Relaxed structures from a DFT study of O on N's site at the threading edge (a-type) dislocation in GaN (P63mc)

They can include metastable forms and reference structures, such as a clean host or a free molecule. Learned potentials proposed many of the starting structures, and made any amorphous part.

The defect in the dipole's cell (Ga340N339O, charge +1), relaxed in r2SCAN:
680
Lattice="27.1054 0 -0.0001 1.511 27.6512 -0.0001 0 0 10.3674" pbc="T T T"
Ga 12.818 1.77 0.001
Ga 9.425 1.948 0
Ga 7.867 4.754 0
Ga 17.974 9.806 0.001
Ga 21.075 9.774 0
Ga 14.911 9.941 0.001
Ga 24.166 9.854 0
Ga 11.895 10.127 0
Ga 19.519 12.543 0.004
Ga 22.579 12.567 0.002
Ga 16.495 12.689 0.003
Ga 13.499 12.891 0.001
Ga 10.525 13.12 0
Ga 21.037 15.257 0.003
Ga 18.05 15.417 0.005
Ga 24.018 15.468 0
Ga 15.075 15.656 0.005
Ga 12.076 15.857 0.005
Ga 2.894 15.972 -0.001
Ga 9.044 16.011 0.002
Ga 5.967 16.053 0
Ga 19.646 18.089 0.009
Ga 22.415 18.113 0.003
Ga 16.727 18.405 0.009
Ga 25.329 18.476 0.002
Ga 13.694 18.597 0.01
Ga 1.271 18.682 0.001
Ga 10.618 18.742 0.006
Ga 4.377 18.794 0.001
Ga 7.504 18.812 0.002
Ga 18.847 21.103 0.001
Ga 15.562 21.278 0.01
Ga 12.329 21.443 0.005
Ga 9.112 21.539 0.002
Ga 5.891 21.556 0
Ga 14.127 24.078 0.002
Ga 10.8 24.227 0.002
Ga 7.505 24.285 0
Ga 15.933 26.665 0.007
Ga 12.547 26.841 0.004
Ga 9.174 26.994 0.001
N 2.095 7.364 1.949
N 5.212 7.797 1.948
N 6.78 7.806 1.95
N 17.978 9.815 1.946
N 21.077 9.78 1.944
N 24.17 9.862 1.943
N 14.907 9.951 1.948
N 11.878 10.141 1.945
N 27.21 10.059 1.94
N 3.035 10.379 1.921
N 8.943 10.416 1.923
N 5.989 10.65 1.898
N 19.525 12.562 1.939
N 22.571 12.587 1.936
N 16.502 12.702 1.944
N 25.579 12.781 1.937
N 13.507 12.91 1.946
N 1.434 13.07 1.934
N 10.532 13.132 1.938
N 4.437 13.294 1.927
N 7.526 13.313 1.928
N 21.034 15.301 1.924
N 18.045 15.427 1.938
N 24.018 15.481 1.932
N 15.078 15.674 1.948
N 26.971 15.786 1.939
N 12.084 15.875 1.946
N 2.884 15.991 1.937
N 9.056 16.029 1.941
N 5.968 16.068 1.938
N 19.566 18.117 1.922
N 22.481 18.146 1.916
N 16.677 18.415 1.947
N 25.363 18.5 1.937
N 1.284 18.695 1.941
N 4.382 18.801 1.944
N 7.507 18.82 1.946
N 10.618 18.754 1.949
N 18.531 21.103 1.933
N 23.477 21.181 1.923
N 26.587 21.344 1.946
O 21.318 23.759 1.909
N 19.526 1.525 1.963
N 16.2 1.575 1.966
N 22.87 1.584 1.961
N 12.82 1.744 1.966
N 26.259 1.734 1.961
N 2.565 1.915 1.965
N 9.423 1.925 1.968
N 5.997 2.089 1.973
N 17.884 4.274 1.959
N 21.167 4.263 1.958
N 24.478 4.34 1.958
N 14.591 4.364 1.961
N 0.735 4.5 1.961
N 11.245 4.532 1.964
N 4.171 4.71 1.97
N 7.82 4.726 1.972
N 19.525 7.008 1.952
N 22.734 7.032 1.952
N 16.325 7.071 1.954
N 25.957 7.149 1.951
N 13.123 7.208 1.955
N 9.894 7.41 1.952
N 13.676 18.613 1.952
N 15.467 21.29 1.964
N 12.302 21.446 1.959
N 2.682 21.485 1.95
N 9.108 21.537 1.955
N 5.898 21.551 1.953
N 17.417 23.898 1.968
N 24.622 23.924 1.956
N 14.099 24.069 1.965
N 27.977 24.089 1.957
N 4.204 24.227 1.959
N 10.796 24.213 1.963
N 7.505 24.27 1.961
N 19.367 26.425 1.971
N 22.746 26.483 1.965
N 15.938 26.636 1.973
N 26.159 26.65 1.961
N 2.452 26.82 1.962
N 12.55 26.817 1.968
N 5.834 26.971 1.966
N 9.179 26.97 1.968
Ga 19.908 19.933 2.514
Ga 22.138 19.972 2.496
Ga 17.857 0.671 2.59
Ga 21.213 0.697 2.59
Ga 14.469 0.831 2.595
Ga 24.601 0.838 2.59
Ga 0.897 1.008 2.592
Ga 11.081 1.008 2.596
Ga 4.312 1.175 2.59
Ga 7.68 1.176 2.592
Ga 16.221 3.435 2.591
Ga 19.523 3.383 2.59
Ga 22.839 3.434 2.589
Ga 12.882 3.589 2.592
Ga 26.193 3.574 2.59
Ga 2.488 3.756 2.595
Ga 9.499 3.771 2.596
Ga 5.997 3.97 2.596
Ga 17.91 6.122 2.591
Ga 21.137 6.109 2.59
Ga 14.688 6.214 2.591
Ga 24.378 6.183 2.589
Ga 0.532 6.338 2.588
Ga 11.45 6.376 2.59
Ga 3.82 6.535 2.59
Ga 8.175 6.554 2.592
Ga 19.521 8.848 2.594
Ga 16.402 8.914 2.595
Ga 22.651 8.871 2.593
Ga 25.758 8.985 2.593
Ga 13.324 9.053 2.595
Ga 1.701 9.19 2.594
Ga 10.291 9.244 2.595
Ga 4.61 9.555 2.587
Ga 7.377 9.569 2.587
Ga 17.979 11.646 2.596
Ga 21.058 11.608 2.594
Ga 24.131 11.693 2.592
Ga 14.944 11.794 2.595
Ga 27.15 11.9 2.59
Ga 11.943 11.991 2.593
Ga 3.006 12.199 2.589
Ga 8.971 12.237 2.591
Ga 5.987 12.405 2.589
Ga 19.512 14.375 2.595
Ga 22.573 14.401 2.592
Ga 16.496 14.531 2.596
Ga 25.58 14.61 2.589
Ga 13.517 14.754 2.595
Ga 1.437 14.899 2.589
Ga 10.524 14.962 2.593
Ga 4.445 15.096 2.591
Ga 7.504 15.116 2.593
Ga 21.036 17.094 2.581
Ga 18.055 17.237 2.597
Ga 24.009 17.295 2.587
Ga 15.112 17.51 2.6
Ga 26.939 17.617 2.59
Ga 12.103 17.709 2.596
Ga 2.862 17.811 2.591
Ga 5.95 17.887 2.592
Ga 9.046 17.85 2.594
Ga 16.923 20.209 2.608
Ga 25.097 20.307 2.586
Ga 13.829 20.439 2.597
Ga 1.126 20.515 2.585
Ga 4.309 20.626 2.588
Ga 7.499 20.647 2.591
Ga 10.678 20.582 2.593
Ga 23.057 22.944 2.595
Ga 15.665 23.111 2.603
Ga 26.363 23.159 2.585
Ga 2.577 23.312 2.587
Ga 12.402 23.276 2.595
Ga 5.866 23.383 2.59
Ga 9.134 23.37 2.592
Ga 21.085 25.614 2.59
Ga 17.585 25.733 2.606
Ga 24.508 25.753 2.589
Ga 14.191 25.903 2.599
Ga 27.903 25.92 2.589
Ga 4.175 26.066 2.59
Ga 7.506 26.113 2.591
Ga 10.83 26.055 2.594
Ga 18.757 22.791 2.724
N 17.914 6.123 4.545
N 21.13 6.113 4.543
N 14.713 6.212 4.544
N 24.351 6.184 4.542
N 0.449 6.327 4.538
N 11.536 6.362 4.541
N 3.562 6.492 4.519
N 8.439 6.509 4.52
N 19.517 8.842 4.538
N 16.405 8.903 4.538
N 22.644 8.864 4.536
N 13.342 9.038 4.537
N 25.741 8.972 4.533
N 1.661 9.17 4.529
N 10.333 9.22 4.532
N 4.538 9.539 4.499
N 7.453 9.553 4.5
N 17.969 11.63 4.534
N 21.056 11.596 4.533
N 24.139 11.677 4.53
N 14.938 11.779 4.537
N 27.156 11.884 4.53
N 11.941 11.973 4.536
N 3.002 12.194 4.52
N 8.977 12.231 4.523
N 5.988 12.37 4.509
N 19.499 14.35 4.526
N 22.586 14.374 4.523
N 16.491 14.524 4.535
N 25.587 14.601 4.527
N 13.513 14.741 4.54
N 1.442 14.89 4.528
N 10.52 14.953 4.534
N 4.451 15.082 4.525
N 7.498 15.101 4.527
N 21.036 17.017 4.497
N 18.079 17.244 4.525
N 23.987 17.294 4.516
N 15.141 17.511 4.545
N 26.919 17.613 4.532
N 12.114 17.703 4.543
N 2.855 17.805 4.534
N 9.045 17.844 4.539
N 5.947 17.883 4.535
N 21.809 19.876 4.547
N 24.936 20.309 4.54
N 28.18 20.521 4.543
N 4.293 20.632 4.544
N 10.697 20.585 4.55
N 7.5 20.652 4.546
N 22.871 22.963 4.544
N 21.041 25.566 4.548
N 17.852 0.686 4.556
N 21.203 0.698 4.556
N 14.473 0.849 4.559
N 24.592 0.857 4.553
N 0.892 1.032 4.556
N 11.086 1.027 4.56
N 4.316 1.206 4.561
N 7.677 1.204 4.563
N 16.222 3.447 4.552
N 19.522 3.392 4.551
N 22.833 3.444 4.55
N 12.891 3.601 4.553
N 26.181 3.589 4.55
N 2.473 3.769 4.558
N 9.514 3.779 4.561
N 5.998 4.028 4.572
N 20.24 19.86 4.553
N 17.119 20.244 4.561
N 13.895 20.445 4.556
N 19.169 22.927 4.576
N 15.764 23.124 4.571
N 26.309 23.172 4.553
N 2.561 23.33 4.55
N 12.429 23.289 4.56
N 5.863 23.399 4.551
N 9.141 23.384 4.554
N 17.599 25.734 4.569
N 24.481 25.759 4.555
N 14.204 25.916 4.563
N 27.891 25.942 4.553
N 4.174 26.092 4.555
N 7.506 26.133 4.556
N 10.832 26.076 4.56
Ga 4.885 7.716 5.084
Ga 7.111 7.729 5.085
Ga 16.19 1.611 5.184
Ga 19.526 1.554 5.181
Ga 22.871 1.61 5.182
Ga 12.817 1.772 5.186
Ga 26.257 1.762 5.182
Ga 2.561 1.94 5.182
Ga 9.425 1.949 5.184
Ga 5.997 2.125 5.18
Ga 17.884 4.292 5.181
Ga 21.166 4.283 5.18
Ga 14.594 4.384 5.18
Ga 24.471 4.359 5.178
Ga 0.716 4.515 5.176
Ga 11.263 4.545 5.177
Ga 4.124 4.739 5.183
Ga 7.867 4.754 5.184
Ga 19.524 7.014 5.181
Ga 22.722 7.038 5.179
Ga 16.336 7.074 5.181
Ga 13.168 7.207 5.178
Ga 25.913 7.15 5.177
Ga 1.947 7.356 5.177
Ga 10.043 7.4 5.179
Ga 17.974 9.806 5.185
Ga 21.075 9.774 5.184
Ga 14.911 9.941 5.185
Ga 24.166 9.853 5.183
Ga 27.195 10.049 5.182
Ga 11.895 10.127 5.184
Ga 3.013 10.377 5.176
Ga 8.968 10.413 5.178
Ga 5.99 10.574 5.165
Ga 19.519 12.542 5.187
Ga 22.579 12.567 5.186
Ga 16.495 12.689 5.187
Ga 25.587 12.768 5.182
Ga 13.499 12.89 5.186
Ga 1.443 13.059 5.18
Ga 10.525 13.12 5.184
Ga 4.451 13.265 5.18
Ga 7.513 13.284 5.181
Ga 21.037 15.257 5.187
Ga 18.05 15.416 5.19
Ga 24.018 15.468 5.184
Ga 15.074 15.655 5.19
Ga 26.979 15.768 5.182
Ga 12.076 15.857 5.189
Ga 2.894 15.972 5.183
Ga 9.044 16.011 5.186
Ga 5.967 16.053 5.183
Ga 19.645 18.086 5.191
Ga 22.414 18.113 5.184
Ga 16.724 18.4 5.204
Ga 25.327 18.477 5.187
Ga 13.692 18.597 5.195
Ga 1.271 18.682 5.185
Ga 10.618 18.742 5.19
Ga 4.376 18.794 5.185
Ga 7.503 18.812 5.186
Ga 18.837 21.078 5.224
Ga 23.217 21.13 5.179
Ga 15.556 21.277 5.199
Ga 26.507 21.332 5.18
Ga 12.327 21.443 5.191
Ga 2.658 21.488 5.182
Ga 9.112 21.539 5.187
Ga 5.891 21.556 5.184
Ga 21.052 23.699 5.174
Ga 17.481 23.912 5.234
Ga 24.573 23.925 5.19
Ga 14.12 24.079 5.199
Ga 27.963 24.105 5.184
Ga 4.202 24.245 5.183
Ga 10.798 24.228 5.189
Ga 7.504 24.285 5.185
Ga 19.344 26.49 5.184
Ga 22.741 26.501 5.181
Ga 15.928 26.668 5.193
Ga 26.158 26.675 5.184
Ga 2.452 26.848 5.183
Ga 12.546 26.842 5.189
Ga 5.838 26.997 5.183
Ga 9.173 26.994 5.185
N 19.524 1.529 7.146
N 16.196 1.582 7.15
N 22.863 1.576 7.146
N 26.256 1.73 7.145
N 2.564 1.913 7.149
N 17.884 4.275 7.143
N 21.167 4.264 7.141
N 24.476 4.338 7.142
N 14.59 4.367 7.145
N 0.734 4.498 7.144
N 11.245 4.532 7.148
N 19.525 7.008 7.136
N 22.735 7.032 7.135
N 16.325 7.072 7.138
N 25.957 7.147 7.135
N 13.123 7.209 7.139
N 2.094 7.364 7.133
N 9.894 7.41 7.136
N 5.212 7.797 7.132
N 6.78 7.806 7.133
N 17.978 9.815 7.13
N 21.077 9.78 7.128
N 24.17 9.862 7.126
N 14.907 9.952 7.131
N 11.879 10.142 7.129
N 27.21 10.058 7.124
N 3.035 10.379 7.105
N 8.943 10.416 7.106
N 5.989 10.65 7.081
N 19.525 12.562 7.122
N 22.571 12.585 7.12
N 16.502 12.704 7.128
N 25.58 12.78 7.121
N 13.508 12.913 7.13
N 1.434 13.07 7.118
N 10.533 13.133 7.122
N 4.437 13.294 7.111
N 7.526 13.313 7.112
N 21.034 15.297 7.107
N 18.045 15.429 7.122
N 24.019 15.477 7.115
N 15.081 15.682 7.133
N 26.971 15.786 7.122
N 12.086 15.877 7.13
N 2.884 15.991 7.121
N 9.056 16.03 7.125
N 5.968 16.069 7.122
N 19.568 18.112 7.104
N 22.484 18.133 7.097
N 16.689 18.437 7.138
N 25.362 18.5 7.122
N 13.681 18.618 7.136
N 1.284 18.696 7.125
N 4.382 18.801 7.128
N 7.508 18.82 7.13
N 10.62 18.755 7.133
N 18.584 21.157 7.143
N 23.466 21.176 7.108
N 15.485 21.296 7.147
N 26.582 21.343 7.129
N 12.311 21.445 7.143
N 2.68 21.484 7.134
N 9.111 21.536 7.139
N 5.898 21.551 7.137
N 24.567 23.903 7.149
N 27.963 24.085 7.142
N 4.202 24.225 7.143
N 10.805 24.211 7.149
N 7.507 24.269 7.145
N 22.72 26.461 7.149
N 26.148 26.641 7.147
N 2.448 26.817 7.146
N 5.834 26.97 7.149
N 12.82 1.743 7.15
N 9.424 1.924 7.152
N 5.997 2.088 7.157
N 4.171 4.709 7.154
N 7.82 4.725 7.156
N 21.031 23.637 7.154
N 17.51 23.882 7.184
N 14.131 24.061 7.157
N 19.355 26.455 7.154
N 15.941 26.634 7.156
N 12.554 26.814 7.152
N 9.18 26.969 7.152
Ga 19.914 19.928 7.697
Ga 22.141 19.954 7.678
Ga 17.855 0.677 7.774
Ga 21.201 0.681 7.77
Ga 14.471 0.83 7.779
Ga 24.595 0.831 7.773
Ga 0.895 1.006 7.775
Ga 11.083 1.006 7.779
Ga 4.311 1.174 7.774
Ga 7.68 1.175 7.775
Ga 16.22 3.438 7.775
Ga 19.524 3.383 7.774
Ga 22.836 3.429 7.772
Ga 12.882 3.589 7.776
Ga 26.191 3.571 7.773
Ga 2.487 3.755 7.778
Ga 9.499 3.77 7.78
Ga 5.997 3.969 7.78
Ga 17.91 6.123 7.775
Ga 21.137 6.109 7.774
Ga 14.687 6.215 7.775
Ga 24.377 6.181 7.773
Ga 0.532 6.337 7.772
Ga 11.45 6.377 7.774
Ga 3.82 6.534 7.773
Ga 8.175 6.554 7.775
Ga 19.52 8.848 7.777
Ga 16.402 8.914 7.779
Ga 22.651 8.87 7.777
Ga 25.758 8.984 7.777
Ga 13.324 9.054 7.779
Ga 1.701 9.19 7.777
Ga 10.291 9.244 7.779
Ga 4.611 9.554 7.77
Ga 7.377 9.569 7.77
Ga 17.979 11.646 7.779
Ga 21.057 11.608 7.777
Ga 24.131 11.692 7.776
Ga 14.944 11.795 7.779
Ga 27.151 11.899 7.773
Ga 11.944 11.993 7.776
Ga 3.006 12.198 7.773
Ga 8.971 12.237 7.774
Ga 5.987 12.405 7.773
Ga 19.511 14.375 7.778
Ga 22.574 14.399 7.775
Ga 16.497 14.533 7.78
Ga 25.581 14.608 7.773
Ga 13.52 14.759 7.778
Ga 1.437 14.899 7.773
Ga 10.526 14.964 7.777
Ga 4.445 15.097 7.775
Ga 7.505 15.116 7.776
Ga 21.036 17.089 7.765
Ga 18.055 17.242 7.78
Ga 24.012 17.291 7.771
Ga 15.122 17.523 7.783
Ga 26.938 17.618 7.774
Ga 12.108 17.712 7.78
Ga 2.861 17.811 7.775
Ga 5.95 17.888 7.775
Ga 9.048 17.851 7.778
Ga 16.97 20.255 7.787
Ga 25.088 20.311 7.767
Ga 13.846 20.445 7.78
Ga 1.122 20.517 7.769
Ga 4.309 20.626 7.772
Ga 7.501 20.647 7.774
Ga 10.684 20.583 7.777
Ga 19.167 22.914 7.794
Ga 22.926 22.93 7.763
Ga 15.744 23.112 7.785
Ga 26.335 23.156 7.765
Ga 2.571 23.311 7.77
Ga 12.421 23.275 7.778
Ga 5.866 23.383 7.773
Ga 9.139 23.37 7.776
Ga 21.04 25.554 7.762
Ga 17.596 25.727 7.785
Ga 24.487 25.739 7.77
Ga 14.199 25.898 7.782
Ga 27.897 25.916 7.773
Ga 4.173 26.065 7.773
Ga 7.506 26.112 7.775
Ga 10.833 26.053 7.778
N 17.853 0.688 9.744
N 21.205 0.702 9.737
N 14.474 0.847 9.743
N 24.593 0.858 9.736
N 0.892 1.033 9.739
N 11.087 1.027 9.744
N 4.316 1.206 9.745
N 7.677 1.204 9.746
N 16.222 3.448 9.737
N 19.523 3.393 9.735
N 22.833 3.446 9.733
N 12.892 3.6 9.737
N 26.182 3.589 9.734
N 2.473 3.769 9.742
N 9.515 3.779 9.744
N 17.914 6.124 9.728
N 21.13 6.113 9.727
N 14.713 6.212 9.728
N 24.351 6.185 9.725
N 0.449 6.327 9.722
N 11.536 6.362 9.724
N 3.562 6.492 9.702
N 8.439 6.509 9.704
N 19.517 8.842 9.722
N 16.405 8.903 9.722
N 22.644 8.864 9.72
N 13.342 9.038 9.721
N 25.741 8.972 9.717
N 1.661 9.17 9.712
N 10.333 9.22 9.716
N 4.538 9.539 9.682
N 7.453 9.553 9.683
N 17.969 11.63 9.718
N 21.056 11.596 9.716
N 24.139 11.677 9.714
N 14.938 11.779 9.721
N 27.156 11.884 9.714
N 11.941 11.973 9.72
N 3.002 12.194 9.704
N 8.978 12.231 9.706
N 5.988 12.37 9.693
N 19.499 14.35 9.709
N 22.586 14.374 9.707
N 16.492 14.524 9.718
N 25.588 14.6 9.711
N 13.514 14.741 9.723
N 1.442 14.89 9.712
N 10.52 14.954 9.718
N 4.451 15.082 9.709
N 7.498 15.101 9.711
N 21.037 17.018 9.683
N 18.082 17.244 9.709
N 23.988 17.294 9.701
N 15.143 17.513 9.727
N 26.92 17.612 9.716
N 12.115 17.703 9.727
N 2.855 17.805 9.718
N 9.046 17.844 9.722
N 5.947 17.883 9.719
N 20.245 19.86 9.743
N 21.813 19.876 9.735
N 17.129 20.251 9.742
N 24.938 20.308 9.724
N 13.899 20.446 9.74
N 28.18 20.521 9.727
N 4.294 20.632 9.727
N 10.699 20.586 9.733
N 7.5 20.652 9.729
N 22.878 22.958 9.741
N 26.311 23.171 9.732
N 2.561 23.33 9.733
N 12.433 23.289 9.742
N 5.864 23.399 9.734
N 9.142 23.384 9.737
N 21.048 25.58 9.75
N 24.481 25.761 9.737
N 14.207 25.917 9.747
N 27.891 25.942 9.737
N 4.174 26.092 9.739
N 7.507 26.133 9.74
N 10.833 26.076 9.744
N 5.998 4.028 9.756
N 19.236 22.947 9.794
N 15.776 23.123 9.752
N 17.606 25.737 9.754
Ga 4.885 7.716 10.267
Ga 7.111 7.729 10.268
Ga 5.99 10.574 10.348
Ga 21.093 23.709 10.315
Ga 16.191 1.611 10.366
Ga 19.527 1.555 10.363
Ga 22.872 1.613 10.362
Ga 26.258 1.762 10.364
Ga 2.561 1.94 10.365
Ga 5.997 2.124 10.364
Ga 17.885 4.292 10.364
Ga 21.166 4.283 10.363
Ga 14.594 4.383 10.363
Ga 24.472 4.36 10.361
Ga 0.716 4.515 10.359
Ga 11.263 4.545 10.361
Ga 4.124 4.739 10.366
Ga 19.524 7.014 10.365
Ga 22.722 7.038 10.363
Ga 16.336 7.074 10.364
Ga 13.168 7.207 10.362
Ga 25.913 7.151 10.36
Ga 1.947 7.356 10.36
Ga 10.043 7.4 10.362
Ga 27.195 10.049 10.365
Ga 3.013 10.377 10.36
Ga 8.968 10.413 10.361
Ga 25.588 12.768 10.366
Ga 1.443 13.059 10.363
Ga 4.451 13.265 10.363
Ga 7.513 13.284 10.365
Ga 26.98 15.768 10.366
Ga 23.222 21.127 10.359
Ga 26.509 21.333 10.363
Ga 2.658 21.488 10.365
Ga 17.51 23.897 10.363
Ga 24.58 23.925 10.359
Ga 27.964 24.105 10.363
Ga 4.203 24.245 10.366
Ga 19.35 26.488 10.363
Ga 22.744 26.509 10.359
Ga 26.159 26.677 10.365
Ga 2.453 26.848 10.366
Ga 5.838 26.997 10.366
